Relaxed structures from a DFT study of these cases:
- the reaction O-H* + Ru(EtCp)(dmpd) → O-Ru(dmpd)* + EtCpH (Ru(EtCp)(dmpd) = (2,4-dimethylpentadienyl)(ethylcyclopentadienyl)ruthenium) on amorphous SiO2 with 4.1 OH per nm²
- the reaction O-H* + Ru(EtCp)(dmpd) → O-Ru(EtCp)* + Hdmpd (Ru(EtCp)(dmpd) = (2,4-dimethylpentadienyl)(ethylcyclopentadienyl)ruthenium) on amorphous SiO2 with 4.1 OH per nm²
- (2,4-dimethylpentadienyl)(ethylcyclopentadienyl)ruthenium adsorbed on amorphous SiO2 with 4.1 OH per nm²

They can include metastable forms and reference structures, such as a clean host or a free molecule. Learned potentials proposed many of the starting structures, and made any amorphous part.

A slab (C7H20O60RuSi29), relaxed in r2SCAN+rVV10 with the first 34 atoms held:
117
Lattice="12.0481 0 0 -0.1842 12.0409 0 0 0 32.5" pbc="T T F"
H 6.495 8.504 6
H 1.397 2.37 6.221
H 5.891 4.253 6.189
H 11.44 11.547 6.236
O 0.269 11.59 6.618
O 0.771 2.226 6.933
O 8.161 3.645 7.092
H 10.634 4.226 7.212
Si 6.606 3.958 7.436
Si 6.571 8.685 7.449
Si 0.771 0.764 7.654
O 7.192 10.182 7.744
H 2.94 4.14 7.884
Si 9.444 3.98 8.027
O 5.941 2.668 8.148
O 7.549 7.546 8.092
O 5.076 8.57 8.086
O 2.237 0.405 8.21
O 6.488 5.182 8.481
O 9.145 0.083 8.704
O 11.695 0.874 8.784
O 9.067 5.368 8.81
O 3.884 10.753 8.875
O 9.703 2.679 8.951
Si 7.654 6.183 8.968
Si 7.948 10.878 9
Si 3.326 0.06 9.346
Si 10.2 1.178 9.301
Si 4.285 9.267 9.312
O 8.806 9.659 9.647
O 2.968 8.441 9.835
O 6.863 11.426 10.101
O 5.329 9.28 10.562
O 2.308 11.819 10.685
Si 3.037 4.289 9.321
O 3.065 5.886 9.434
O 4.472 1.161 9.66
Si 5.368 2.506 9.663
O 4.399 3.743 10
O 1.826 3.566 10.117
O 7.342 6.415 10.543
Si 2.853 7.01 10.541
O 6.542 2.599 10.787
O 10.362 1.1 10.902
O 1.386 6.75 11.178
Si 9.159 9.477 11.228
O 11.758 3.275 11.519
O 10.619 10.06 11.525
Si 1.326 3.303 11.638
O 4.115 7.035 11.573
O 9.059 3.198 11.701
O 9.01 7.962 11.722
Si 7.083 11.505 11.708
Si 10.467 2.39 11.885
Si 4.974 8.387 11.913
O 7.996 0.856 12.035
Si 7.648 2.433 11.957
Si 7.692 7.048 11.995
Si 1.979 0.274 12.13
O 8.098 10.326 12.116
O 1.964 1.909 12.208
O 0.284 11.828 12.357
O 6.4 7.926 12.505
O 1.74 4.575 12.575
Si 1.159 6.102 12.652
O 5.819 11.418 12.719
H 5.068 4.954 12.791
Si 11.36 10.643 12.833
O 4.025 9.247 12.899
O 8.03 5.998 13.161
O 11.698 6.05 13.237
O 2.695 11.572 13.255
O 10.684 1.915 13.407
O 0.135 9.392 13.426
O 7.177 2.796 13.458
O 1.882 7.222 13.594
C 4.586 4.797 13.745
H 4.318 2.565 13.82
O 10.305 11.321 13.889
Si 3.324 10.249 13.966
C 4.176 3.53 14.287
Si 1.068 8.431 14.34
H 7.868 10.311 14.395
Si 5.872 11.378 14.374
Si 10.272 0.792 14.486
H 4.402 6.874 14.603
C 4.242 5.811 14.703
Si 7.35 1.933 14.837
Si 8.306 6.316 14.767
O 6.166 0.845 14.937
O 8.731 1.073 14.89
Si 11.44 6.208 14.864
O 2.238 9.433 14.866
O 7.049 10.405 14.896
O 4.486 10.784 14.942
O 8.141 7.914 15.006
O 9.878 6.064 15.094
H 7.29 8.349 15.104
O 0.052 7.645 15.338
Ru 5.611 4.46 15.503
C 3.587 3.738 15.568
O 11.259 1.054 15.744
H 11.958 4.173 15.652
O 0.221 5.081 15.687
O 7.457 5.344 15.695
C 3.651 5.151 15.828
H 7.748 3.823 16.046
H 1.974 2.488 16.123
O 7.221 2.959 16.092
H 3.552 1.739 16.249
C 3.01 2.67 16.439
H 11.208 0.477 16.507
H 3.324 5.636 16.736
C 3.038 3.003 17.925
H 2.427 3.88 18.145
H 4.058 3.209 18.256
H 2.651 2.173 18.516

A slab (C7H20O60RuSi29), relaxed in r2SCAN+rVV10 with the first 34 atoms held:
117
Lattice="12.0481 0 0 -0.1842 12.0409 0 0 0 32.5" pbc="T T F"
H 6.495 8.504 6
H 1.397 2.37 6.221
H 5.891 4.253 6.189
H 11.44 11.547 6.236
O 0.269 11.59 6.618
O 0.771 2.226 6.933
O 8.161 3.645 7.092
H 10.634 4.226 7.212
Si 6.606 3.958 7.436
Si 6.571 8.685 7.449
Si 0.771 0.764 7.654
O 7.192 10.182 7.744
H 2.94 4.14 7.884
Si 9.444 3.98 8.027
O 5.941 2.668 8.148
O 7.549 7.546 8.092
O 5.076 8.57 8.086
O 2.237 0.405 8.21
O 6.488 5.182 8.481
O 9.145 0.083 8.704
O 11.695 0.874 8.784
O 9.067 5.368 8.81
O 3.884 10.753 8.875
O 9.703 2.679 8.951
Si 7.654 6.183 8.968
Si 7.948 10.878 9
Si 3.326 0.06 9.346
Si 10.2 1.178 9.301
Si 4.285 9.267 9.312
O 8.806 9.659 9.647
O 2.968 8.441 9.835
O 6.863 11.426 10.101
O 5.329 9.28 10.562
O 2.308 11.819 10.685
Si 3.021 4.293 9.327
O 3.017 5.889 9.455
O 4.469 1.166 9.661
Si 5.365 2.513 9.665
O 4.39 3.749 9.993
O 1.815 3.578 10.143
O 7.333 6.416 10.54
Si 2.841 7.018 10.565
O 6.534 2.617 10.797
O 10.351 1.09 10.903
Si 9.195 9.469 11.216
O 1.393 6.777 11.256
O 11.74 3.269 11.534
O 10.677 10.006 11.493
O 4.124 7.03 11.573
Si 1.307 3.306 11.659
O 9.012 7.954 11.719
Si 7.103 11.472 11.716
O 9.052 3.176 11.755
Si 10.463 2.362 11.906
Si 4.96 8.402 11.906
O 7.961 0.851 12.045
Si 7.624 2.424 11.98
Si 7.669 7.077 11.977
Si 2.002 0.281 12.137
O 8.166 10.339 12.095
O 1.965 1.917 12.22
O 0.32 11.802 12.349
O 6.396 7.975 12.484
O 1.701 4.572 12.623
Si 1.155 6.112 12.725
O 5.865 11.308 12.75
Si 11.416 10.591 12.803
O 3.974 9.247 12.864
O 7.95 6.051 13.182
O 11.69 6.114 13.316
O 2.741 11.61 13.269
O 10.728 1.854 13.408
O 0.225 9.342 13.361
O 7.143 2.771 13.49
H 4.726 5.861 13.556
O 1.933 7.176 13.689
H 4.25 3.213 13.766
O 10.374 11.249 13.872
Si 3.353 10.267 13.959
Si 1.135 8.444 14.36
Si 5.956 11.281 14.409
Si 10.31 0.709 14.469
C 4.451 5.342 14.461
C 4.181 3.933 14.569
O 8.774 1.032 14.846
Si 7.382 1.851 14.826
Si 8.179 6.373 14.781
O 6.205 0.767 14.937
Si 11.29 6.441 14.889
O 9.734 6.793 14.947
O 2.272 9.471 14.883
H 7.284 9.494 14.93
O 4.544 10.702 14.943
O 7.209 10.467 14.971
O 7.335 7.726 15.209
O 0.107 7.742 15.399
H 3.794 1.523 15.712
H 11.428 4.323 15.654
O 7.759 5.153 15.705
H 6.535 7.496 15.695
O 11.271 0.963 15.751
Ru 5.808 4.459 15.779
O 11.729 5.213 15.848
C 4.282 5.914 15.758
C 3.832 3.624 15.92
H 4.356 6.962 16.017
O 7.293 2.833 16.13
H 7.93 3.609 16.081
C 3.454 2.271 16.433
H 11.264 0.323 16.464
H 2.359 2.207 16.453
C 3.934 4.846 16.659
H 3.781 4.952 17.723
C 4.018 1.948 17.812
H 5.108 1.993 17.8
H 3.721 0.945 18.121
H 3.657 2.648 18.568

A slab (C7H22O60RuSi29), relaxed in r2SCAN+rVV10 with the first 34 atoms held:
119
Lattice="12.0481 0 0 -0.1842 12.0409 0 0 0 32.5" pbc="T T F"
H 6.495 8.504 6
H 1.397 2.37 6.221
H 5.891 4.253 6.189
H 11.44 11.547 6.236
O 0.269 11.59 6.618
O 0.771 2.226 6.933
O 8.161 3.645 7.092
H 10.634 4.226 7.212
Si 6.606 3.958 7.436
Si 6.571 8.685 7.449
Si 0.771 0.764 7.654
O 7.192 10.182 7.744
H 2.94 4.14 7.884
Si 9.444 3.98 8.027
O 5.941 2.668 8.148
O 7.549 7.546 8.092
O 5.076 8.57 8.086
O 2.237 0.405 8.21
O 6.488 5.182 8.481
O 9.145 0.083 8.704
O 11.695 0.874 8.784
O 9.067 5.368 8.81
O 3.884 10.753 8.875
O 9.703 2.679 8.951
Si 7.654 6.183 8.968
Si 7.948 10.878 9
Si 3.326 0.06 9.346
Si 10.2 1.178 9.301
Si 4.285 9.267 9.312
O 8.806 9.659 9.647
O 2.968 8.441 9.835
O 6.863 11.426 10.101
O 5.329 9.28 10.562
O 2.308 11.819 10.685
Si 3.019 4.295 9.328
O 3.036 5.892 9.44
O 4.471 1.161 9.66
Si 5.365 2.512 9.667
O 4.385 3.743 9.991
O 1.809 3.6 10.155
O 7.328 6.419 10.539
Si 2.86 7.013 10.558
O 6.532 2.61 10.801
O 10.338 1.091 10.903
O 1.411 6.776 11.24
Si 9.19 9.474 11.218
O 11.726 3.265 11.537
O 10.668 10.018 11.51
O 4.14 7.021 11.567
Si 1.293 3.316 11.668
O 8.999 7.963 11.724
Si 7.098 11.488 11.704
O 9.034 3.177 11.771
Si 10.445 2.364 11.911
Si 4.959 8.394 11.907
Si 7.602 2.433 12.008
Si 7.657 7.078 11.974
Si 2.006 0.285 12.138
O 7.95 0.856 12.065
O 8.169 10.359 12.107
O 1.951 1.919 12.218
O 0.324 11.804 12.38
O 6.404 7.992 12.493
O 1.672 4.58 12.639
Si 1.155 6.132 12.712
O 5.844 11.304 12.708
O 3.956 9.247 12.84
Si 11.409 10.599 12.821
O 7.941 6.048 13.181
O 11.68 6.208 13.258
O 2.748 11.614 13.273
O 10.708 1.835 13.405
O 0.209 9.347 13.383
O 7.105 2.776 13.508
O 1.946 7.186 13.68
Si 3.356 10.259 13.95
O 10.359 11.259 13.899
Si 1.146 8.445 14.36
H 7.999 10.387 14.431
Si 5.939 11.263 14.358
Si 10.272 0.732 14.495
Si 8.249 6.439 14.743
Si 11.229 6.524 14.815
O 9.726 7.114 14.806
O 7.134 10.267 14.842
O 6.212 0.717 14.916
O 8.739 1.031 14.875
Si 7.331 1.877 14.867
O 2.267 9.488 14.881
O 4.563 10.661 14.93
H 7.058 8.34 15.123
O 7.144 7.411 15.383
O 0.136 7.738 15.411
O 8.285 5.073 15.632
O 11.414 5.186 15.667
H 12.03 0.601 15.872
O 11.127 0.925 15.866
H 7.41 3.72 16.04
O 7.138 2.787 16.164
H 9.088 4.956 16.176
Ru 11.118 4.579 17.483
H 9.302 2.545 17.556
H 10.127 7.09 17.849
C 9.526 3.421 18.16
C 10.014 6.114 18.318
H 11.108 1.289 18.431
H 8.637 3.994 18.403
H 8.98 5.857 18.519
H 0.256 7.437 18.738
C 10.596 3.255 19.099
C 11.078 5.745 19.211
C 11.203 1.9 19.329
H 0.206 1.959 19.613
C 11.243 4.39 19.643
C 0.105 6.735 19.559
H 1.054 6.25 19.787
H 10.662 1.385 20.129
H 0.109 4.189 20.196
H 11.848 7.317 20.435

A slab (C7H22O60RuSi29), relaxed in r2SCAN+rVV10 with the first 34 atoms held:
119
Lattice="12.0481 0 0 -0.1842 12.0409 0 0 0 32.5" pbc="T T F"
H 6.495 8.504 6
H 1.397 2.37 6.221
H 5.891 4.253 6.189
H 11.44 11.547 6.236
O 0.269 11.59 6.618
O 0.771 2.226 6.933
O 8.161 3.645 7.092
H 10.634 4.226 7.212
Si 6.606 3.958 7.436
Si 6.571 8.685 7.449
Si 0.771 0.764 7.654
O 7.192 10.182 7.744
H 2.94 4.14 7.884
Si 9.444 3.98 8.027
O 5.941 2.668 8.148
O 7.549 7.546 8.092
O 5.076 8.57 8.086
O 2.237 0.405 8.21
O 6.488 5.182 8.481
O 9.145 0.083 8.704
O 11.695 0.874 8.784
O 9.067 5.368 8.81
O 3.884 10.753 8.875
O 9.703 2.679 8.951
Si 7.654 6.183 8.968
Si 7.948 10.878 9
Si 3.326 0.06 9.346
Si 10.2 1.178 9.301
Si 4.285 9.267 9.312
O 8.806 9.659 9.647
O 2.968 8.441 9.835
O 6.863 11.426 10.101
O 5.329 9.28 10.562
O 2.308 11.819 10.685
Si 3.024 4.294 9.327
O 3.052 5.892 9.439
O 4.474 1.16 9.66
Si 5.369 2.51 9.668
O 4.386 3.738 9.994
O 1.809 3.606 10.155
O 7.313 6.415 10.534
Si 2.864 7.012 10.554
O 6.536 2.614 10.8
O 10.353 1.095 10.903
O 1.411 6.766 11.227
Si 9.19 9.466 11.216
O 11.72 3.283 11.533
O 10.674 9.99 11.515
O 4.136 7.027 11.575
Si 1.285 3.316 11.662
O 8.994 7.951 11.706
Si 7.105 11.49 11.707
O 9.04 3.177 11.786
Si 10.452 2.364 11.915
Si 4.964 8.398 11.909
O 7.972 0.858 12.037
Si 7.607 2.429 12.007
Si 7.653 7.071 11.966
Si 2.005 0.278 12.141
O 8.166 10.35 12.104
O 1.925 1.912 12.209
O 0.345 11.747 12.397
O 6.406 7.988 12.497
O 1.671 4.579 12.64
Si 1.16 6.132 12.701
O 5.865 11.337 12.736
O 3.976 9.259 12.85
Si 11.399 10.569 12.837
O 7.937 6.032 13.163
O 11.684 6.221 13.249
O 2.78 11.636 13.263
O 10.744 1.829 13.402
O 0.149 9.295 13.44
O 7.1 2.757 13.507
O 1.968 7.196 13.649
Si 3.376 10.285 13.947
O 10.333 11.241 13.88
Si 1.175 8.44 14.356
Si 5.952 11.289 14.389
Si 10.287 0.719 14.476
H 7.998 10.381 14.462
H 2.741 3.245 14.737
Si 8.286 6.43 14.717
O 9.707 7.245 14.679
O 8.735 0.98 14.814
Si 11.167 6.568 14.776
Si 7.362 1.879 14.876
O 2.272 9.506 14.858
O 7.129 10.269 14.868
O 4.569 10.681 14.944
O 6.219 0.739 14.971
H 7.016 8.242 15.168
H 1.261 2.467 15.349
O 7.129 7.31 15.404
O 0.223 7.659 15.443
C 2.248 2.845 15.623
O 8.515 5.076 15.587
O 11.235 0.935 15.772
H 9.458 4.942 15.843
O 11.206 5.318 15.771
H 3.766 4.961 15.863
H 4.078 7.246 15.851
H 2.837 1.993 15.981
H 7.64 3.713 16.062
O 7.273 2.81 16.166
H 10.983 0.528 16.601
Ru 1.023 5.625 16.557
C 2.139 3.867 16.719
C 3.062 4.968 16.691
C 3.782 7.352 16.896
H 3.266 8.304 17.024
H 0.25 3.153 17.392
C 2.932 6.206 17.37
H 4.7 7.396 17.49
C 1.046 3.851 17.638
C 1.864 6.408 18.298
H 1.636 7.451 18.512
H 1.182 4.01 18.701
H 1.705 5.755 19.147

A slab (H12O60Si29), relaxed in r2SCAN+rVV10 with the first 34 atoms held:
101
Lattice="12.0481 0 0 -0.1842 12.0409 0 0 0 32.5" pbc="T T F"
H 6.495 8.504 6
H 1.397 2.37 6.221
H 5.891 4.253 6.189
H 11.44 11.547 6.236
O 0.269 11.591 6.618
O 0.771 2.226 6.933
O 8.161 3.645 7.092
H 10.633 4.226 7.212
Si 6.606 3.958 7.436
Si 6.571 8.685 7.449
Si 0.771 0.764 7.654
O 7.192 10.182 7.744
H 2.94 4.14 7.884
Si 9.444 3.98 8.027
O 5.941 2.668 8.148
O 7.549 7.546 8.092
O 5.076 8.57 8.086
O 2.237 0.405 8.21
O 6.488 5.182 8.481
O 9.145 0.083 8.704
O 11.695 0.874 8.784
O 9.067 5.368 8.81
O 3.884 10.753 8.875
O 9.703 2.679 8.951
Si 7.654 6.183 8.968
Si 7.948 10.878 9.001
Si 3.326 0.06 9.347
Si 10.2 1.178 9.301
Si 4.285 9.267 9.312
O 8.806 9.659 9.647
O 2.968 8.441 9.835
O 6.863 11.426 10.101
O 5.329 9.28 10.562
O 2.308 11.819 10.685
Si 3.013 4.298 9.331
O 3.022 5.894 9.463
O 4.47 1.162 9.658
Si 5.359 2.513 9.661
O 4.38 3.743 9.989
O 1.801 3.606 10.157
O 7.309 6.462 10.516
Si 2.86 7.023 10.574
O 6.533 2.612 10.783
O 10.344 1.094 10.901
Si 9.176 9.471 11.221
O 1.414 6.794 11.278
O 10.649 10.027 11.502
O 11.726 3.278 11.551
O 4.137 7.035 11.585
Si 1.292 3.318 11.671
O 9.004 7.963 11.745
Si 7.087 11.499 11.707
O 9.037 3.169 11.75
Si 10.449 2.362 11.919
Si 4.983 8.395 11.923
Si 7.604 2.442 11.985
Si 7.672 7.054 11.969
Si 2 0.291 12.132
O 7.951 0.864 12.064
O 8.138 10.345 12.111
O 1.955 1.925 12.216
O 0.313 11.818 12.349
O 6.418 7.95 12.522
O 1.686 4.58 12.65
Si 1.169 6.129 12.739
O 5.835 11.348 12.72
Si 11.408 10.611 12.799
O 4.002 9.257 12.877
O 7.996 5.895 13.019
O 11.701 6.163 13.325
O 0.238 9.359 13.326
O 2.735 11.615 13.261
O 10.741 1.805 13.395
O 7.064 2.808 13.471
O 1.936 7.181 13.732
O 10.369 11.245 13.895
Si 3.37 10.286 13.958
H 7.791 10.088 14.212
Si 1.142 8.481 14.346
Si 5.941 11.328 14.375
Si 10.278 0.717 14.491
O 9.313 4.181 14.503
Si 8.554 5.627 14.519
O 8.751 1.097 14.847
Si 7.36 1.928 14.816
O 6.213 0.795 14.937
Si 11.255 6.528 14.87
O 9.669 6.781 14.873
O 2.271 9.504 14.878
O 7.168 10.412 14.87
O 4.545 10.756 14.943
H 10.013 4.071 15.16
O 0.073 7.821 15.385
O 7.362 5.699 15.597
O 11.121 0.9 15.861
H 7.085 4.827 15.914
O 11.537 5.262 15.862
H 11.841 0.296 16.043
O 7.186 2.938 16.086
H 0.36 5.15 16.246
H 7 2.516 16.927

A slab (C7H20O60RuSi29), relaxed in r2SCAN+rVV10 with the first 34 atoms held:
117
Lattice="12.0481 0 0 -0.1842 12.0409 0 0 0 32.5" pbc="T T F"
H 6.495 8.504 6
H 1.397 2.37 6.221
H 5.891 4.253 6.189
H 11.44 11.547 6.236
O 0.269 11.591 6.618
O 0.771 2.226 6.933
O 8.161 3.645 7.092
H 10.633 4.226 7.212
Si 6.606 3.958 7.436
Si 6.571 8.685 7.449
Si 0.771 0.764 7.654
O 7.192 10.182 7.744
H 2.94 4.14 7.884
Si 9.444 3.98 8.027
O 5.941 2.668 8.148
O 7.549 7.546 8.092
O 5.076 8.57 8.086
O 2.237 0.405 8.21
O 6.488 5.182 8.481
O 9.145 0.083 8.704
O 11.695 0.874 8.784
O 9.067 5.368 8.81
O 3.884 10.753 8.875
O 9.703 2.679 8.951
Si 7.654 6.183 8.968
Si 7.948 10.878 9.001
Si 3.326 0.06 9.347
Si 10.2 1.178 9.301
Si 4.285 9.267 9.312
O 8.806 9.659 9.647
O 2.968 8.441 9.835
O 6.863 11.426 10.101
O 5.329 9.28 10.562
O 2.308 11.819 10.685
Si 3.017 4.296 9.328
O 3.048 5.893 9.452
O 4.469 1.159 9.655
Si 5.36 2.507 9.659
O 4.376 3.733 9.997
O 1.794 3.617 10.149
O 7.322 6.452 10.526
Si 2.866 7.019 10.561
O 6.532 2.592 10.776
O 10.344 1.095 10.902
O 1.409 6.787 11.237
Si 9.178 9.478 11.223
O 11.717 3.282 11.548
O 10.642 10.049 11.521
O 4.133 7.032 11.588
O 9.023 3.168 11.728
Si 1.282 3.325 11.66
O 9.009 7.967 11.745
Si 7.084 11.495 11.706
Si 10.435 2.369 11.915
Si 4.98 8.398 11.92
Si 7.596 2.435 11.988
Si 7.679 7.059 11.978
Si 1.992 0.292 12.132
O 7.946 0.857 12.085
O 8.13 10.338 12.108
O 1.949 1.931 12.201
O 0.31 11.823 12.377
O 6.409 7.94 12.523
O 1.681 4.592 12.633
Si 1.167 6.146 12.706
O 5.821 11.318 12.696
Si 11.365 10.65 12.837
O 3.988 9.256 12.864
O 8.007 5.93 13.062
O 11.706 6.176 13.3
O 2.75 11.634 13.258
O 10.71 1.832 13.4
O 7.039 2.831 13.449
O 0.163 9.388 13.399
H 4.212 2.62 13.657
O 1.928 7.221 13.68
Si 3.37 10.292 13.95
O 10.293 11.309 13.883
H 4.653 5.257 14.074
H 7.854 10.171 14.226
Si 1.125 8.498 14.348
Si 5.942 11.323 14.352
Si 10.214 0.771 14.511
C 3.868 3.197 14.502
O 9.362 4.15 14.45
Si 8.613 5.597 14.531
C 4.095 4.597 14.723
O 6.185 0.797 14.861
O 8.709 1.201 14.922
Si 7.278 1.999 14.857
Si 11.317 6.484 14.873
O 9.733 6.727 14.933
O 2.266 9.516 14.864
O 7.17 10.411 14.859
O 4.553 10.738 14.935
H 10.146 4.06 15.006
H 4.356 7.455 15.003
O 0.121 7.775 15.407
C 3.137 2.69 15.632
O 7.465 5.59 15.656
O 11.162 0.858 15.826
H 2.844 1.661 15.783
O 11.656 5.172 15.79
H 7.282 4.67 15.94
H 0.523 4.881 15.872
C 3.495 4.962 15.983
O 6.935 2.953 16.104
C 4.53 7.278 16.066
Ru 4.997 3.465 16.21
H 5.54 6.888 16.18
C 2.893 3.78 16.525
H 2.487 6.741 16.505
H 10.797 1.301 16.592
C 3.492 6.313 16.624
H 4.468 8.242 16.571
H 2.42 3.71 17.495
H 3.628 6.187 17.704

A slab (C7H20O60RuSi29), relaxed in r2SCAN+rVV10 with the first 34 atoms held:
117
Lattice="12.0481 0 0 -0.1842 12.0409 0 0 0 32.5" pbc="T T F"
H 6.495 8.504 6
H 1.397 2.37 6.221
H 5.891 4.253 6.189
H 11.44 11.547 6.236
O 0.269 11.59 6.618
O 0.771 2.226 6.933
O 8.161 3.645 7.092
H 10.634 4.226 7.212
Si 6.606 3.958 7.436
Si 6.571 8.685 7.449
Si 0.771 0.764 7.654
O 7.192 10.182 7.744
H 2.94 4.14 7.884
Si 9.444 3.98 8.027
O 5.941 2.668 8.148
O 7.549 7.546 8.092
O 5.076 8.57 8.086
O 2.237 0.405 8.21
O 6.488 5.182 8.481
O 9.145 0.083 8.704
O 11.695 0.874 8.784
O 9.067 5.368 8.81
O 3.884 10.753 8.875
O 9.703 2.679 8.951
Si 7.654 6.183 8.968
Si 7.948 10.878 9.001
Si 3.326 0.06 9.347
Si 10.2 1.178 9.301
Si 4.285 9.267 9.312
O 8.806 9.659 9.647
O 2.968 8.441 9.835
O 6.863 11.426 10.101
O 5.329 9.28 10.562
O 2.308 11.819 10.685
Si 3.03 4.3 9.33
O 3.052 5.896 9.46
O 4.469 1.16 9.658
Si 5.364 2.506 9.657
O 4.391 3.739 9.995
O 1.816 3.616 10.161
O 7.315 6.455 10.52
Si 2.861 7.022 10.571
O 6.556 2.589 10.754
O 10.366 1.099 10.899
Si 9.161 9.47 11.228
O 1.406 6.778 11.25
O 11.739 3.291 11.542
O 10.629 10.037 11.52
O 4.122 7.046 11.601
O 9.056 3.182 11.71
Si 1.303 3.326 11.67
Si 7.092 11.515 11.705
O 9.001 7.959 11.75
Si 10.462 2.375 11.905
Si 4.987 8.397 11.927
O 7.998 0.863 12.044
Si 7.631 2.439 11.951
Si 7.675 7.042 11.977
Si 1.987 0.293 12.129
O 8.103 10.329 12.114
O 1.96 1.931 12.219
O 0.298 11.831 12.345
O 6.416 7.936 12.523
O 1.692 4.589 12.656
Si 1.155 6.137 12.721
O 5.829 11.425 12.717
Si 11.378 10.642 12.816
O 4.036 9.275 12.897
O 7.998 5.89 13.034
O 11.688 6.159 13.306
O 2.718 11.611 13.257
O 10.737 1.841 13.393
O 7.079 2.822 13.414
O 0.202 9.397 13.372
O 1.913 7.211 13.695
O 10.313 11.292 13.873
Si 3.367 10.295 13.963
H 7.805 10.214 14.238
Si 1.121 8.493 14.353
Si 5.916 11.406 14.369
Si 10.264 0.755 14.49
O 9.294 4.12 14.511
Si 8.534 5.574 14.537
H 2.973 3.389 14.67
Si 7.388 2.061 14.836
O 6.181 0.892 14.932
O 8.747 1.168 14.881
Si 11.257 6.495 14.864
O 9.667 6.71 14.906
O 2.278 9.494 14.878
O 7.157 10.523 14.88
O 4.529 10.818 14.944
H 10.073 4.062 15.078
O 0.067 7.792 15.383
H 4.571 5.505 15.588
O 7.34 5.58 15.604
H 2.501 0.927 15.678
C 3.176 3.068 15.683
O 11.218 0.803 15.797
O 11.582 5.201 15.812
H 7.113 4.664 15.906
O 6.956 2.962 16.074
H 2.217 6.101 16.106
C 2.924 1.762 16.216
H 0.408 5.108 16.2
Ru 5.004 2.254 16.266
H 11.054 1.475 16.46
C 4.175 5.317 16.59
C 3.787 3.883 16.714
H 3.296 7.296 16.801
C 2.993 6.25 16.86
H 4.99 5.534 17.284
C 3.411 1.738 17.553
H 2.561 6.073 17.848
C 3.929 3.048 17.87
H 3.412 0.88 18.208
H 4.378 3.345 18.807

A slab (H12O60Si29), relaxed in r2SCAN+rVV10 with the first 34 atoms held:
101
Lattice="12.0481 0 0 -0.1842 12.0409 0 0 0 32.5" pbc="T T F"
H 6.495 8.504 6
H 1.397 2.37 6.221
H 5.891 4.253 6.189
H 11.44 11.547 6.236
O 0.269 11.59 6.618
O 0.771 2.226 6.933
O 8.161 3.645 7.092
H 10.634 4.226 7.212
Si 6.606 3.958 7.436
Si 6.571 8.685 7.449
Si 0.771 0.764 7.654
O 7.192 10.182 7.744
H 2.94 4.14 7.884
Si 9.444 3.98 8.027
O 5.941 2.668 8.148
O 7.549 7.546 8.092
O 5.076 8.57 8.086
O 2.237 0.405 8.21
O 6.488 5.182 8.481
O 9.145 0.083 8.704
O 11.695 0.874 8.784
O 9.067 5.368 8.81
O 3.884 10.753 8.875
O 9.703 2.679 8.951
Si 7.654 6.183 8.968
Si 7.948 10.878 9
Si 3.326 0.06 9.346
Si 10.2 1.178 9.301
Si 4.285 9.267 9.312
O 8.806 9.659 9.647
O 2.968 8.441 9.835
O 6.863 11.426 10.101
O 5.329 9.28 10.562
O 2.308 11.819 10.685
Si 3.009 4.296 9.331
O 3.007 5.892 9.458
O 4.472 1.164 9.662
Si 5.362 2.518 9.668
O 4.381 3.748 9.988
O 1.805 3.589 10.157
O 7.316 6.428 10.53
Si 2.849 7.019 10.574
O 6.526 2.626 10.812
O 10.334 1.086 10.903
Si 9.201 9.47 11.213
O 1.411 6.786 11.283
O 10.685 10.003 11.49
O 11.732 3.255 11.557
O 4.141 7.024 11.57
Si 1.3 3.312 11.676
O 8.999 7.961 11.714
Si 7.104 11.481 11.703
O 9.042 3.17 11.784
Si 10.453 2.349 11.923
Si 4.962 8.396 11.909
Si 7.606 2.439 12.007
Si 7.656 7.078 11.965
Si 2.014 0.285 12.14
O 7.934 0.86 12.07
O 8.19 10.368 12.106
O 1.961 1.918 12.222
O 0.332 11.8 12.371
O 6.409 7.998 12.495
O 1.688 4.574 12.644
O 5.858 11.285 12.716
Si 1.17 6.124 12.754
O 3.961 9.25 12.844
Si 11.437 10.573 12.799
O 7.939 6.02 13.139
O 11.709 6.169 13.341
O 0.258 9.325 13.331
O 2.761 11.62 13.271
O 10.711 1.803 13.411
O 7.129 2.771 13.529
O 1.97 7.175 13.719
O 10.387 11.215 13.886
Si 3.359 10.264 13.952
Si 1.165 8.449 14.363
H 7.99 10.298 14.423
Si 5.95 11.228 14.363
Si 10.31 0.679 14.496
Si 8.272 6.372 14.711
O 9.696 7.165 14.725
Si 7.377 1.815 14.826
O 6.232 0.692 14.924
O 8.76 0.968 14.86
Si 11.199 6.59 14.86
O 2.271 9.502 14.886
O 7.131 10.227 14.856
O 4.565 10.661 14.937
H 7.001 8.183 15.188
O 7.111 7.246 15.399
O 0.13 7.787 15.41
O 8.557 5.021 15.541
H 7.894 4.348 15.774
O 11.115 0.868 15.88
O 11.302 5.338 15.866
H 12.016 0.553 15.964
H 10.456 4.887 15.998
O 7.235 2.82 16.098
H 7.302 2.451 16.981
